Relaxed point defects in Al3GaTe6 (P-1)

Each is one defect in a periodic cell, named by the atoms that it adds and removes. Nearby atoms may have rearranged, and its site needn't be the most stable one. Unless it was free, the lattice is the bulk crystal's, which may come from another functional.

Be in place of one Al atom (Al17BeGa6Te36, atomic moments summing to 0.6 μB), relaxed in r2SCAN+rVV10:
60
Lattice="7.2385 -0.0009 -7.1875 0.0029 12.8998 0.0043 7.1151 0.0072 14.2577" pbc="T T T"
Te 9.633 10.63 -2.176
Te 6.028 8.647 -2.149
Te 2.442 10.613 -2.097
Te 5.928 0.037 -1.733
Te 2.4 2.025 -1.711
Te 9.569 2.046 -1.749
Te 6.011 4.4 -1.695
Te 2.31 6.326 -1.665
Te 9.534 6.37 -1.744
Al 4.826 6.58 -0.966
Al 1.325 12.712 -0.955
Al 8.49 12.717 -1.028
Al 8.397 8.636 -0.918
Ga 4.831 10.643 -0.896
Al 1.267 8.581 -0.828
Ga 9.538 2.25 0.804
Ga 2.34 2.31 0.844
Al 5.853 0.186 0.945
Al 5.92 4.297 0.862
Be 2.301 6.287 0.88
Al 9.468 6.293 0.93
Te 8.386 8.524 1.642
Te 1.25 0 1.714
Te 4.696 6.501 1.676
Te 1.317 8.374 1.706
Te 4.816 10.821 1.666
Te 8.427 12.854 1.652
Te 1.222 4.374 2.004
Te 4.725 2.261 2.095
Te 8.317 4.226 2.095
Te 6.002 8.69 4.989
Te 13.236 8.696 4.995
Te 9.614 10.642 4.985
Te 5.901 0.047 5.418
Te 13.112 0.048 5.393
Te 9.547 2.049 5.41
Te 5.952 4.385 5.436
Te 13.094 4.368 5.368
Te 9.498 6.397 5.411
Al 4.855 6.605 6.142
Al 12.066 6.608 6.1
Al 8.465 12.724 6.133
Al 8.369 8.661 6.244
Ga 11.99 10.672 6.247
Ga 4.768 10.667 6.261
Al 13.196 4.283 7.931
Ga 9.559 2.254 7.966
Al 5.94 4.261 7.989
Al 5.849 0.197 8.097
Al 13.049 0.21 8.073
Al 9.463 6.319 8.093
Te 4.798 6.526 8.824
Te 12.037 6.549 8.774
Te 8.361 8.539 8.8
Te 4.769 10.865 8.819
Te 11.976 10.873 8.803
Te 8.417 12.873 8.812
Te 4.69 2.274 9.24
Te 11.934 2.31 9.213
Te 8.314 4.228 9.238

Be in place of one Al atom (Al17BeGa6Te36, charge +1), relaxed in r2SCAN+rVV10:
60
Lattice="7.2385 -0.0009 -7.1875 0.0029 12.8998 0.0043 7.1151 0.0072 14.2577" pbc="T T T"
Te 8.284 4.167 -4.982
Te 9.672 10.675 -2.25
Te 6.034 8.604 -2.1
Te 2.45 10.585 -2.136
Te 9.627 1.963 -1.88
Te 9.617 6.514 -1.865
Te 5.898 0.022 -1.783
Te 2.4 2.038 -1.619
Te 2.594 6.235 -1.522
Al 8.457 12.701 -1.1
Te 6.421 4.338 -0.972
Al 8.444 8.742 -0.973
Al 1.315 12.682 -0.96
Al 1.295 8.557 -0.861
Ga 4.802 10.652 -0.886
Al 5.073 6.682 -0.574
Ga 9.618 2.118 0.647
Al 9.532 6.478 0.781
Al 5.839 0.215 0.903
Ga 2.313 2.188 0.943
Al 2.24 6.262 1.137
Be 5.425 4.224 1.26
Te 8.044 4.292 1.377
Te 8.349 8.585 1.584
Te 8.412 12.862 1.593
Te 1.137 8.506 1.688
Te 4.808 10.871 1.656
Te 1.196 12.798 1.718
Te 4.745 6.399 2.02
Te 4.666 2.193 2.193
Te 6.046 8.764 4.971
Te 9.653 10.656 4.951
Te 9.517 6.386 5.325
Te 13.123 0.036 5.365
Te 5.929 0.077 5.421
Te 9.556 2.049 5.386
Te 5.963 4.409 5.39
Te 13.242 4.398 5.37
Al 12.078 6.588 6.055
Al 4.936 6.66 6.089
Al 8.487 12.721 6.133
Al 8.42 8.671 6.192
Ga 12.036 10.639 6.202
Ga 4.781 10.717 6.259
Ga 9.504 2.256 7.942
Al 13.101 4.249 7.917
Al 5.924 4.278 7.94
Al 13.007 0.173 8.047
Al 9.422 6.297 8.012
Al 5.83 0.22 8.099
Te 11.97 6.521 8.733
Te 8.335 8.509 8.738
Te 4.797 6.558 8.779
Te 4.723 10.906 8.809
Te 11.915 10.851 8.755
Te 8.385 12.89 8.817
Te 4.628 2.338 9.224
Te 11.873 2.276 9.196
Te 8.276 4.239 9.208
Te 6.045 8.645 12.113

Be in place of one Al atom (Al35BeGa12Te72, charge -1), relaxed in r2SCAN+rVV10:
120
Lattice="-14.4359 -0.001 7.2266 -7.1533 12.8953 -7.105 -7.1591 -12.9043 -7.1137" pbc="T T T"
Al -15.579 0.183 -13.22
Te -13.022 -0.039 -12.531
Te -15.514 -4.211 -9.173
Te -19.122 -2.277 -9.156
Te -11.917 -2.282 -9.195
Te -12.013 -6.527 -8.774
Te -15.624 0.046 -8.758
Te -19.143 2.01 -8.759
Te -11.963 2.021 -8.786
Te -15.559 4.394 -8.751
Te -12.017 6.369 -8.775
Te -22.822 0.048 -8.732
Al -9.448 -6.306 -8.072
Al -13.066 -0.191 -8.058
Al -9.453 6.599 -8.081
Al -20.269 -0.176 -8.021
Al -13.143 -4.261 -7.93
Ga -16.754 -2.225 -7.904
Ga -9.539 -2.239 -7.947
Ga -11.97 -10.677 -6.227
Al -15.569 -8.648 -6.191
Al -8.345 -8.649 -6.239
Ga -11.976 2.224 -6.234
Ga -19.23 2.281 -6.203
Be -22.792 4.259 -6.194
Al -15.592 4.25 -6.2
Al -8.372 4.253 -6.24
Al -19.256 -6.609 -6.062
Al -12.055 -6.616 -6.094
Al -15.679 0.199 -6.078
Al -8.454 0.182 -6.124
Ga -26.286 2.241 -6.146
Al -19.316 6.247 -6.058
Al -12.064 6.288 -6.1
Al -22.867 0.241 -6.039
Te -16.697 -6.382 -5.355
Te -9.492 -6.386 -5.397
Te -13.151 -4.399 -5.38
Te -5.928 -4.412 -5.405
Te -16.734 -2.041 -5.352
Te -9.541 -2.037 -5.394
Te -5.896 -0.054 -5.419
Te -20.299 -0.032 -5.359
Te -13.115 -0.042 -5.379
Te -16.736 6.503 -5.362
Te -9.5 6.523 -5.398
Te -13.151 8.505 -5.38
Te -5.949 8.509 -5.423
Te -9.526 10.867 -5.391
Te -20.344 -4.393 -5.346
Te -23.927 -2.013 -5.319
Te -9.594 -10.627 -4.988
Te -5.993 -8.698 -5.001
Te -9.601 2.268 -4.978
Te -23.923 2.379 -4.99
Te -20.541 4.206 -5.004
Te -13.212 4.204 -4.962
Te -5.999 4.201 -4.997
Te -13.201 -8.699 -4.947
Te -16.832 2.279 -4.947
Te -8.362 -4.214 -2.063
Te -4.763 -2.278 -2.084
Te -15.571 -4.252 -1.998
Te -22.735 -4.223 -1.978
Te -19.156 -2.293 -1.993
Te -11.966 -2.281 -2.046
Te -22.751 8.689 -1.998
Te -15.56 8.69 -2.023
Te -19.153 10.628 -2.001
Te -4.827 2.031 -1.669
Te -19.215 -10.861 -1.607
Te -22.824 -8.532 -1.567
Te -19.225 -6.541 -1.566
Te -12.08 -6.535 -1.643
Te -22.857 0.037 -1.574
Te -15.669 0.026 -1.602
Te -8.47 0.039 -1.644
Te -19.222 2.031 -1.599
Te -12.02 2.024 -1.631
Te -22.801 4.379 -1.561
Te -15.613 4.385 -1.604
Te -8.413 4.389 -1.632
Te -19.261 6.372 -1.592
Te -12.058 6.383 -1.627
Te -15.57 -8.585 -1.496
Al -9.531 -6.299 -0.929
Al -20.298 -0.198 -0.874
Al -13.11 -0.197 -0.907
Al -5.909 -0.192 -0.947
Al -16.7 6.603 -0.888
Al -9.498 6.608 -0.915
Al -16.638 -6.402 -0.828
Al -13.198 -4.272 -0.786
Al -5.993 -4.262 -0.826
Ga -9.598 -2.238 -0.79
Ga -2.383 -2.221 -0.839
Al -13.191 8.648 -0.783
Ga -16.777 10.691 -0.752
Al -20.358 -4.298 -0.726
Ga -16.779 -2.264 -0.744
Al -20.385 8.644 -0.749
Ga -12.001 2.217 0.923
Al -15.605 4.254 0.946
Al -8.498 0.187 1.035
Ga -19.204 2.216 0.952
Al -19.214 -6.62 1.121
Al -15.694 0.172 1.074
Al -19.3 6.291 1.083
Te -5.937 -0.051 1.728
Te -16.684 -6.508 1.811
Te -13.165 -4.378 1.759
Te -16.779 -2.042 1.809
Te -9.583 -2.035 1.762
Te -13.131 -0.055 1.771
Te -16.738 6.519 1.79
Te -16.833 2.27 2.204
Te -9.636 2.273 2.184
Te -13.237 4.205 2.19
Te -15.696 0.052 5.545
Al -13.131 -0.166 6.242
